Relaxed structures: amorphous Zn74Ga20W6 oxide

A learned potential made each cell by melting and quenching, and DFT then relaxed it at 0 K.

A cell of the glass, with its volume free (Ga8O54W3Zn33), relaxed in r2SCAN+rVV10:
98
Lattice="10.6049 0 0 0 10.6049 0 0 0 10.6049" pbc="T T T"
Zn 5.371 4.044 0.147
Zn 2.289 3.928 0.327
O 6.345 9.228 0.253
O 4.195 0.167 0.386
O 9.133 2.589 0.436
W 10.492 1.32 0.611
O 1.422 5.631 0.808
O 9.206 5.488 1.016
O 1.276 10.503 0.961
O 6.462 0.977 1.249
Zn 0.466 8.614 1.202
O 1.13 2.536 1.318
Ga 7.443 5.71 1.384
Zn 2.942 6.629 1.411
Zn 4.004 9.107 1.389
O 3.966 3.288 1.479
O 9.493 0.211 1.615
Zn 7.554 2.534 1.551
Zn 4.532 1.416 1.896
O 6.475 4.154 1.857
Zn 0.05 5.65 2.247
Zn 6.81 9.832 2.166
O 2.306 8.382 2.264
O 7.167 7.115 2.52
O 4.23 6.04 2.702
O 10.401 7.607 2.759
Zn 1.679 10.211 2.887
Ga 4.596 4.268 2.966
O 5.087 9.262 3.024
O 3.076 0.842 3.1
Zn 1.874 2.402 3.189
O 8.341 2.279 3.301
Zn 5.438 7.383 3.373
Zn 8.63 7.915 3.46
Zn 9.429 0.595 3.55
O 8.032 9.822 3.697
O 0.337 5.003 4.023
Zn 1.325 7.877 4.002
O 3.062 3.629 4.069
O 5.54 1.386 4.22
Zn 9.765 3.399 4.233
O 0.275 1.816 4.258
Zn 4.146 10.461 4.419
Ga 7.017 2.826 4.487
O 0.571 9.715 4.484
O 5.583 4.038 4.553
Zn 2.166 5.116 4.821
O 8.186 4.464 4.864
Zn 6.824 0.14 5.038
O 2.492 6.964 5.2
Zn 9.581 5.787 5.334
Zn 4.124 2.544 5.408
O 5.744 7.17 5.357
Zn 6.624 5.449 5.478
O 8.812 7.491 5.468
Zn 1.025 0.71 5.729
Zn 9.574 9.255 5.705
O 2.899 1.029 5.949
O 7.531 1.797 5.973
Ga 4.018 7.569 6.082
O 4.16 9.392 6.059
O 7.764 9.882 6.481
O 10.483 4.586 6.589
Zn 7.051 8.11 6.602
O 2.61 4.475 6.859
O 10.248 10.579 7.031
O 4.92 3.009 7.146
Ga 8.522 0.807 7.441
Zn 6.899 3.059 7.436
O 6.593 5.012 7.436
Ga 3.416 10.534 7.416
W 1.127 4.794 7.822
Zn 4.556 5.02 7.758
O 4.161 6.897 7.782
O 8.596 2.53 8.118
O 1.299 6.457 8.439
O 7.066 7.674 8.442
O 2.24 9.431 8.456
O 5.082 10.408 8.505
O 2.813 1.354 8.636
Ga 4.138 2.53 8.746
Ga 7.573 5.948 8.708
Zn 0.243 9.613 8.674
O 9.311 5.43 8.861
Zn 2.794 7.644 8.978
O 7.692 0.266 9.145
O 0.913 3.665 9.215
Zn 9.407 3.585 9.416
O 0.028 0.864 9.517
O 3.787 4.219 9.505
O 5.725 2.198 9.729
Zn 5.652 7.621 9.775
W 6.093 0.247 9.949
O 10.55 8.314 10.034
Zn 2.516 0.103 10.075
Zn 10.315 6.434 10.207
O 6.52 5.736 10.304
O 3.891 7.663 10.592

A cell of the glass, with its volume free (Ga10O54W2Zn33), relaxed in r2SCAN+rVV10:
99
Lattice="10.5932 0 0 0 10.5932 0 0 0 10.5932" pbc="T T T"
Ga 4.928 2.263 0.039
O 0.366 0.052 0.443
O 2.66 1.287 0.731
O 3.975 3.758 0.677
Zn 1.475 5.962 0.724
Zn 3.273 8.479 0.673
O 9.08 8.673 0.825
Zn 6.049 10.073 1.025
O 0.483 2.841 1.149
O 8.527 5.711 1.128
Zn 9.648 4.17 1.454
O 5.348 1.492 1.661
O 8.46 2.543 1.705
O 1.446 7.866 1.841
Zn 0.16 9.292 1.863
O 4.241 9.46 1.91
O 0.708 5.324 2.315
Zn 3.618 0.737 2.451
Zn 4.573 3.566 2.485
Zn 7.283 5.42 2.632
Zn 8.038 8.462 2.685
Zn 1.456 3.556 2.773
O 6.973 10.052 2.773
Zn 6.827 1.738 2.91
Zn 9.537 1.502 2.972
O 6.597 7.127 3.131
O 10.558 10.584 3.177
O 6.225 3.891 3.272
O 9.765 7.683 3.373
O 3.072 2.931 3.466
O 2.981 6.312 3.499
W 1.34 6.965 3.493
Zn 5.301 9.416 3.628
O 0.083 2.9 4.004
Zn 4.977 6.606 4.04
O 4.42 0.504 4.207
O 7.987 1.783 4.447
O 8.322 5.061 4.409
O 1.616 8.422 4.615
O 0.452 5.984 4.847
Ga 9.238 6.6 4.757
Zn 0.507 10.068 4.879
Zn 9.01 3.369 4.974
O 4.652 8.221 5.021
Zn 3.6 3.628 5.2
Zn 6.506 4.406 5.184
O 4.715 5.191 5.384
Ga 0.888 2.441 5.612
O 1.752 0.82 5.689
Ga 3.638 0.716 5.821
Zn 7.984 0.825 6.109
Zn 2.97 8.296 6.063
O 9.697 10.208 6.19
O 1.942 3.778 6.332
O 8.562 7.36 6.264
O 4.206 2.317 6.584
O 9.908 2.286 6.589
Zn 1.026 5.488 6.646
Zn 5.582 8.748 6.62
O 7.091 4.32 7.023
O 3.817 9.851 6.977
O 7.115 9.744 7.103
Zn 4.256 5.829 7.171
O 2.395 6.779 7.189
Ga 8.792 8.919 7.185
O 9.909 5.038 7.381
Zn 8.107 5.911 7.494
Zn 10.568 0.617 7.735
O 7.317 1.714 7.737
O 5.494 7.167 7.728
Zn 5.744 2.928 7.829
Zn 8.666 3.213 7.788
Zn 2.787 2.951 8.012
O 4.233 4.328 8.451
O 1.738 1.112 8.653
O 9.802 9.322 8.664
Zn 6.474 0.19 8.76
Zn 3.386 10.413 8.841
Zn 1.845 7.466 8.93
O 4.706 1.227 9.145
Zn 0.046 4.594 9.114
O 7.955 7.003 9.148
Ga 6.135 7.528 9.397
O 9.835 1.521 9.506
O 1.499 3.426 9.499
O 8.883 3.928 9.711
O 2.423 9.061 9.694
O 0.242 6.466 9.879
O 5.728 9.215 9.885
O 6.508 3.096 10.082
Ga 4.211 5.156 10.117
Ga 9.3 10.196 10.196
Zn 7.27 4.909 10.259
W 1.15 1.683 10.427
Ga 8.2 2.23 10.425
O 3.018 6.511 10.416
O 7.637 0.415 10.466
O 5.77 6.068 10.501
Ga 9.198 7.062 10.531

A cell of the glass, with its volume free (Ga8O53W3Zn32), relaxed in r2SCAN+rVV10:
96
Lattice="10.6746 0 0 0 10.6746 0 0 0 10.6746" pbc="T T T"
Zn 5.511 1.223 0.105
O 6.318 3.027 0.132
Zn 8.804 0.401 0.286
Ga 1.337 1.663 0.673
Zn 2.15 4.89 0.863
Ga 10.011 4.135 0.971
O 10.345 2.26 1.217
O 1.634 10.582 1.226
O 4.803 8.573 1.256
O 6.346 5.885 1.401
O 2.513 2.722 1.665
Zn 6.608 3.952 1.748
O 4.573 1.051 1.808
Ga 4.829 6.859 1.865
O 3.176 6.131 2.001
O 0.567 5.037 2.066
O 9.066 0.189 2.248
O 7.54 8.869 2.222
O 8.42 3.609 2.289
Zn 4.285 9.903 2.549
Zn 0.218 10.019 2.469
Zn 7.455 6.99 2.775
Zn 1.999 7.269 2.805
Ga 9.285 2.005 2.854
W 3.764 2.306 2.999
O 5.12 3.555 3.06
O 0.511 8.234 3.276
W 7.626 10.083 3.554
O 5.56 6.848 3.675
Zn 1.024 4.273 3.756
O 3.202 8.791 3.817
O 8.793 6.321 3.875
O 7.863 1.256 4.036
Zn 8.704 4.473 4.013
O 5.86 10.031 3.959
O 0.767 0.332 4.104
O 10.245 2.987 4.134
O 3.85 1.01 4.208
O 2.649 3.292 4.248
Zn 4.884 5.022 4.402
Zn 10.282 7.153 4.666
Zn 1.573 9.417 4.699
Ga 4.381 7.742 4.828
O 8.452 9.165 4.816
O 3.387 6.155 4.952
Zn 0.089 1.51 5.371
O 0.641 5.48 5.444
O 8.152 3.778 5.7
Zn 4.848 10.62 5.731
Zn 7.758 1.856 6.024
O 5.641 4.321 5.993
Zn 2.581 2.602 6.126
O 0.347 8.591 6.094
Ga 2.333 5.588 6.341
O 4.793 8.706 6.307
Zn 10.088 4.161 6.375
Zn 9.404 9.676 6.446
O 7.011 6.588 6.576
O 9.423 0.884 6.661
O 6.445 0.558 6.771
O 3.58 1.106 6.783
O 0.659 2.723 6.852
W 7.021 4.854 7.07
O 2.917 4.135 7.254
Zn 6.534 8.285 7.395
O 2.443 6.989 7.532
Zn 5.269 1.95 7.609
O 8.89 4.952 7.713
Ga 1.047 8.126 7.742
O 6.931 2.954 7.852
O 8.246 9.171 7.921
Zn 3.843 8.12 8.152
Zn 10.44 1.718 8.285
Zn 7.51 0.325 8.438
Zn 2.92 0.68 8.558
O 2.142 9.444 8.602
O 6.194 5.195 8.743
O 10.468 7.355 8.829
Zn 2.071 3.729 8.951
O 5.438 8.422 8.955
Zn 10.027 5.499 9.166
O 4.361 1.771 9.323
O 8.893 1.53 9.36
Ga 9.083 8.443 9.435
O 1.432 1.643 9.475
Zn 7.876 3.142 9.593
Zn 4.925 3.848 9.722
O 0.587 4.361 10.096
O 3.331 4.646 10.108
Zn 1.24 9.757 10.24
Zn 7.129 5.964 10.25
O 6.936 0.002 10.361
O 7.824 7.682 10.442
O 10.039 9.693 10.359
O 8.678 4.736 10.48
Zn 6.245 8.867 10.654

A cell of the glass, with its volume free (Ga10O54W2Zn33), relaxed in r2SCAN+rVV10:
99
Lattice="10.7343 0 0 0 10.7343 0 0 0 10.7343" pbc="T T T"
Ga 2.818 0.668 0.237
O 6.675 2.31 0.284
O 9.12 10.461 0.312
Zn 4.314 6.569 0.516
O 9.591 2.96 0.698
Zn 6.22 4.152 0.703
O 4.386 4.645 0.83
Ga 9.209 8.602 0.868
O 5.624 10.288 0.97
Zn 1.697 8.635 1.131
O 2.599 2.32 1.427
Ga 6.256 1.167 1.641
Zn 9.309 1.248 1.558
O 7.562 7.882 1.662
O 2.574 10.257 1.671
Zn 8.906 4.396 1.804
O 9.788 6.122 2.05
O 10.556 8.613 2.136
Zn 5.865 8.924 2.291
O 5.116 7.068 2.418
Zn 3.861 3.333 2.514
O 6.952 4.694 2.458
O 1.98 7.095 2.533
Zn 1.847 1.006 2.745
O 7.749 1.12 2.756
Ga 6.929 6.487 2.822
O 5.326 2.114 2.969
O 10.62 0.953 3.069
W 0.319 6.732 3.207
Zn 3.612 6.452 3.542
Zn 6.932 3.122 3.67
O 9.008 3.62 3.744
Zn 10.41 9.762 3.751
O 3.426 4.558 3.898
O 5.68 9.788 3.978
O 0.693 5.197 4.061
O 2.953 1.371 4.321
Zn 4.723 0.745 4.427
Ga 9.979 2.205 4.354
Zn 7.533 0.244 4.485
O 7.609 6.565 4.5
O 10.695 7.755 4.599
O 8.769 9.6 4.801
Ga 1.957 4.114 4.877
O 0.831 2.687 5.185
Zn 8.424 4.919 5.17
O 3.325 7.482 5.189
Zn 4.828 8.614 5.231
O 0.865 10.27 5.447
O 6.814 3.836 5.484
Zn 7.876 8.103 5.545
Ga 1.822 1.122 5.737
O 9.118 1.351 5.743
O 6.251 0.917 5.793
Zn 2.163 8.964 6.062
Zn 9.857 10.124 6.423
O 3.756 10.232 6.522
O 2.319 4.535 6.647
O 9.623 5.532 6.597
O 6.214 8.388 6.64
Ga 6.516 2.538 6.678
Zn 2.831 6.454 6.86
Zn 5.691 10.25 7.04
O 9.248 8.262 7.142
O 1.862 1.606 7.48
O 4.849 2.439 7.55
Zn 4.116 4.119 7.512
O 1.649 7.79 7.502
Zn 9.298 1.894 7.562
Zn 1.163 3.427 7.801
O 4.324 5.887 7.973
W 9.295 6.646 7.955
Zn 5.783 7.047 7.972
Zn 3.484 0.836 8.115
O 7.572 6.206 8.241
O 9.608 0.035 8.295
O 7.5 2.479 8.261
O 10.167 3.191 8.62
O 6.294 10.467 8.901
Zn 2.212 8.543 9.119
O 10.441 6.133 9.232
Zn 8.105 9.863 9.199
Zn 5.937 1.764 9.325
O 1.835 4.12 9.633
O 3.451 9.974 9.585
Zn 8.527 3.586 9.665
Ga 10.651 10.553 9.837
O 4.013 1.698 9.923
Zn 1.481 5.967 9.881
O 8.639 8.102 9.859
O 5.548 7.688 10.014
Ga 5.172 9.513 10.08
O 0.62 8.938 10.199
O 1.111 1.095 10.279
Zn 0.466 2.92 10.406
Zn 3.343 3.407 10.546
Zn 7.304 6.828 10.475
O 2.634 7.232 10.622
O 7.78 5.013 10.693

A cell of the glass, with its volume free (Ga8O53W3Zn32), relaxed in r2SCAN+rVV10:
96
Lattice="10.5804 0 0 0 10.5804 0 0 0 10.5804" pbc="T T T"
O 8.46 3.375 0.11
O 4.128 6.586 0.053
O 1.225 9.065 0.2
Ga 8.679 1.534 0.316
Ga 0.819 4.839 0.364
O 8.758 7.046 0.432
Zn 6.812 7.594 0.385
Ga 5.03 4.996 0.683
O 1.438 6.609 0.724
Ga 8.376 5.099 0.959
Zn 10.381 7.955 1.021
O 5.338 0.222 1.296
O 8.638 0.207 1.56
Zn 3.599 10.194 1.593
O 2.869 1.403 1.654
O 10.099 4.844 1.652
O 1.915 3.801 1.83
O 3.121 8.369 1.996
Zn 6.892 10.127 2.067
O 6.514 8.185 2.19
O 4.694 5.359 2.431
O 0.267 1.455 2.491
O 7.652 5.672 2.536
Zn 4.814 7.383 2.722
W 1.792 2.248 2.912
O 10.072 8.405 2.887
O 6.881 2.711 3.061
Zn 2.935 5.144 3.106
Zn 8.213 7.431 3.068
Zn 9.74 10.391 3.125
Zn 1.526 8.11 3.189
Zn 10.539 4.998 3.491
O 1.493 6.197 3.769
Zn 5.162 3.245 3.895
Zn 7.641 4.353 3.865
O 3.29 3.355 4.03
O 7.64 10.274 3.988
O 2.311 0.868 4.212
O 0.784 3.262 4.332
Ga 7.262 1.466 4.353
O 4.321 7.175 4.598
O 9.223 4.861 4.917
O 10.498 0.029 4.99
O 7.597 7.415 4.999
O 1.879 8.784 5.078
O 6.151 4.502 5.194
O 5.658 1.74 5.341
Zn 5.82 6.336 5.408
Zn 3.933 8.713 5.55
Ga 7.434 9.207 5.477
Zn 9.903 3.071 5.631
Zn 1.488 6.804 5.597
O 8.309 2.098 5.702
Zn 2.291 3.474 5.701
W 1.529 0.124 5.781
Zn 8.814 6.283 6.118
O 5.773 9.237 6.315
Zn 6.777 3.124 6.412
O 1.684 1.821 6.584
O 3.347 10.24 6.568
Zn 5.174 0.542 6.679
O 2.232 5.169 6.653
O 10.56 6.912 6.788
O 8.437 9.616 6.925
Zn 10.13 8.752 7.083
O 10.245 3.5 7.504
O 5.286 6.46 7.452
O 0.914 10.065 7.51
Zn 3.502 6.112 7.663
Zn 6.357 8.098 7.818
Zn 0.719 5.158 7.908
O 7.95 6.679 7.895
O 6.992 3.632 8.211
Zn 3.252 0.029 8.509
O 4.946 0.973 8.534
Zn 0.815 2.297 8.524
Zn 6.519 5.441 8.568
O 2.309 7.223 8.746
Zn 8.878 3.685 8.817
Zn 8.228 10.219 8.767
O 9.751 8.854 9.137
Ga 9.228 7.07 9.192
Zn 5.971 2.445 9.425
O 10.13 5.463 9.422
O 1.986 1.032 9.494
O 9.924 1.069 9.523
O 6.713 8.839 9.506
Ga 0.572 10.251 9.494
O 1.653 3.835 9.639
O 7.29 1.026 9.751
O 3.691 9.271 9.97
Zn 5.652 10.391 10.044
O 4.632 3.448 10.398
W 2.733 7.744 10.432
Zn 2.918 2.535 10.515
O 6.652 5.592 10.53

A cell of the glass, with its volume free (Ga8O53W3Zn32), relaxed in r2SCAN+rVV10:
96
Lattice="10.6702 0 0 0 10.6702 0 0 0 10.6702" pbc="T T T"
Zn 7.214 3.985 0.021
Ga 4.135 5.138 0.141
Zn 0.138 9.259 0.276
O 1.169 0.315 0.495
O 4.34 6.92 0.557
O 9.563 7.624 0.618
O 9.192 10.473 0.554
Zn 1.836 3.002 0.681
Zn 10.076 1.505 0.845
O 5.422 3.902 0.763
O 1.875 8.029 0.777
O 4.189 9.626 0.816
Zn 7.08 1.427 0.92
O 2.571 4.698 0.982
O 8.343 2.811 1.236
Ga 7.741 9.497 1.159
Zn 2.964 0.351 1.53
Zn 1.55 6.223 1.527
O 10.436 5.354 1.62
W 3.728 8.135 1.888
O 6.684 0.002 2.057
O 0.303 2.634 2.319
W 9.255 6.872 2.268
O 8.026 5.576 2.488
O 2.88 2.025 2.584
O 8.016 8.276 2.565
Zn 5.347 3.637 2.653
Zn 9.331 3.726 2.755
O 2.772 9.56 2.871
O 2.789 6.862 2.971
O 5.157 8.003 2.966
O 10.335 7.312 3.621
O 5.549 2.147 3.718
O 5.558 5.141 3.741
Zn 6.81 0.727 3.807
W 1.538 2.234 3.766
O 0.607 0.74 4.143
Zn 6.688 8.255 4.095
Zn 4.212 6.28 4.234
Zn 1.743 9.827 4.368
O 1.38 3.93 4.482
Zn 7.299 5.28 4.493
O 9.208 4.361 4.61
O 8.254 1.521 4.843
O 6.384 9.89 4.978
O 2.672 1.804 5.31
O 7.768 7.107 5.251
Zn 4.762 2.321 5.371
Zn 9.563 7.863 5.455
Zn 0.09 4.995 5.617
O 3.974 7.288 5.798
Zn 8.316 3.153 5.898
O 9.818 9.659 6.113
Ga 8.827 0.487 6.202
O 2.016 9.491 6.182
Zn 2.504 3.527 6.342
O 4.317 3.944 6.347
Zn 2.119 7.527 6.334
O 0.313 6.8 6.372
O 7.088 4.502 6.457
Ga 5.817 10.231 6.633
Zn 2.976 0.382 6.902
O 4.789 1.033 6.878
Zn 7.547 6.308 7.062
O 1 4.116 7.288
O 9.113 2.022 7.42
Zn 0.516 9.933 7.435
O 7.488 0.005 7.474
Ga 4.607 7.34 7.538
Ga 5.503 4.405 7.679
O 5.557 8.908 7.912
O 1.315 1.049 8
O 5.882 6.185 8.145
Zn 0.121 2.621 8.217
O 2.889 7.039 8.211
O 8.589 7.461 8.186
Zn 10.502 7.136 8.344
Zn 7.354 1.682 8.487
Zn 7.607 9.079 8.51
Zn 2.173 5.173 8.602
O 6.395 3.285 8.893
O 3.273 9.978 8.921
O 0.489 8.866 9.008
O 3.919 4.431 9.087
O 0.641 5.862 9.535
Ga 2.139 0.587 9.604
Zn 2.359 8.293 9.58
Zn 5.127 9.885 9.785
Zn 4.844 2.473 9.855
O 6.182 0.898 9.953
O 8.472 5.185 10.025
Zn 7.901 6.967 10.026
O 0.114 3.004 10.2
O 6.995 8.646 10.346
O 3.179 1.846 10.488
Ga 10.205 4.77 10.476
